Relaxed surfaces of Ti2MoB2 (P4/mbm)

Miller indices refer to the conventional cell with roughly a = 6.0 Å, c = 3.2 Å. A slab's termination, or an adsorbate's site, needn't be the most stable one. Unless it was free, the lattice is the bulk crystal's, which may come from another functional.

A (201) slab (16 B, 8 Mo and 16 Ti atoms), relaxed in RPBE:
40
Lattice="6.0629 0 0 0 8.8057 0 0 0 22.2266" pbc="T T F"
B 3.751 3.813 7.496
B 5.343 8.216 7.496
Ti 4.201 1.503 7.614
Ti 4.894 5.905 7.614
Mo 6.025 3.391 7.733
Mo 3.069 7.793 7.733
Ti 1.039 0.915 8.189
B 2.389 2.982 8.204
Ti 1.992 5.318 8.189
B 0.642 7.384 8.204
B 5.427 1.833 9.554
B 3.668 6.236 9.554
Ti 4.129 3.846 9.767
Ti 4.965 8.249 9.767
Mo 3.025 1.352 9.985
Mo 0.007 5.755 9.985
Ti 1.102 3.284 10.298
Ti 1.929 7.686 10.298
B 0.636 0.936 10.473
B 2.396 5.339 10.473
B 5.427 4.152 11.754
B 3.667 8.555 11.754
Ti 4.961 1.805 11.929
Ti 4.134 6.208 11.929
Mo 3.038 3.736 12.242
Mo 6.056 8.139 12.242
Ti 1.934 1.243 12.46
Ti 1.098 5.646 12.46
B 0.636 3.255 12.673
B 2.395 7.658 12.673
B 3.674 2.107 14.023
Ti 5.024 4.173 14.037
B 5.421 6.51 14.023
Ti 4.07 8.576 14.037
Mo 0.038 1.698 14.494
Mo 2.993 6.101 14.494
Ti 1.862 3.586 14.612
Ti 1.169 7.989 14.612
B 2.311 1.275 14.731
B 0.72 5.678 14.731

A (201) slab with O added as an adsorbate (16 B, 8 Mo, 1 O and 16 Ti atoms), relaxed in RPBE with the first 20 atoms held:
41
Lattice="6.0629 0 0 0 8.8057 0 0 0 22.2266" pbc="T T F"
B 3.751 3.813 6.246
B 5.343 8.216 6.246
Ti 4.201 1.503 6.364
Ti 4.894 5.905 6.364
Mo 6.025 3.391 6.483
Mo 3.069 7.793 6.483
Ti 1.039 0.915 6.939
Ti 1.992 5.318 6.939
B 2.389 2.982 6.954
B 0.642 7.384 6.954
B 5.427 1.833 8.304
B 3.668 6.236 8.304
Ti 4.129 3.846 8.517
Ti 4.965 8.249 8.517
Mo 3.025 1.352 8.735
Mo 0.007 5.755 8.735
Ti 1.102 3.284 9.048
Ti 1.929 7.686 9.048
B 0.636 0.936 9.223
B 2.396 5.339 9.223
B 5.428 4.135 10.543
B 3.667 8.552 10.49
Ti 4.96 1.81 10.685
Ti 4.136 6.202 10.682
Mo 3.043 3.728 10.999
Mo 6.05 8.133 10.976
Ti 1.93 1.245 11.2
Ti 1.104 5.635 11.195
B 2.395 7.667 11.417
B 0.652 3.247 11.454
B 3.68 2.013 12.681
B 5.453 6.511 12.719
Ti 4.051 8.545 12.785
Ti 5.001 4.12 12.962
Mo 0.045 1.641 13.232
Mo 2.98 6.066 13.215
B 0.748 5.706 13.433
Ti 1.154 8.012 13.353
B 2.31 1.268 13.461
Ti 2.022 3.58 13.452
O 3.592 4.451 14.298

A (201) slab with O added as an adsorbate (16 B, 8 Mo, 1 O and 16 Ti atoms), relaxed in RPBE with the first 20 atoms held:
41
Lattice="6.0629 0 0 0 8.8057 0 0 0 22.2266" pbc="T T F"
B 3.751 3.813 6.246
B 5.343 8.216 6.246
Ti 4.201 1.503 6.364
Ti 4.894 5.905 6.364
Mo 6.025 3.391 6.483
Mo 3.069 7.793 6.483
Ti 1.039 0.915 6.939
Ti 1.992 5.318 6.939
B 2.389 2.982 6.954
B 0.642 7.384 6.954
B 5.427 1.833 8.304
B 3.668 6.236 8.304
Ti 4.129 3.846 8.517
Ti 4.965 8.249 8.517
Mo 3.025 1.352 8.735
Mo 0.007 5.755 8.735
Ti 1.102 3.284 9.048
Ti 1.929 7.686 9.048
B 0.636 0.936 9.223
B 2.396 5.339 9.223
B 5.422 4.15 10.513
B 3.671 8.552 10.498
Ti 4.958 1.816 10.673
Ti 4.134 6.203 10.693
Mo 3.034 3.742 10.989
Mo 6.055 8.132 10.993
Ti 1.936 1.246 11.191
Ti 1.106 5.635 11.208
B 0.645 3.269 11.432
B 2.402 7.666 11.416
B 3.653 2.131 12.699
B 5.424 6.511 12.823
Ti 4.082 8.602 12.785
Ti 5.072 4.164 12.897
Mo 0.036 1.676 13.22
Mo 3.013 6.108 13.239
B 2.341 1.291 13.443
Ti 1.832 3.612 13.412
B 0.806 5.845 13.436
Ti 1.19 8.072 13.365
O 0.087 3.412 14.338
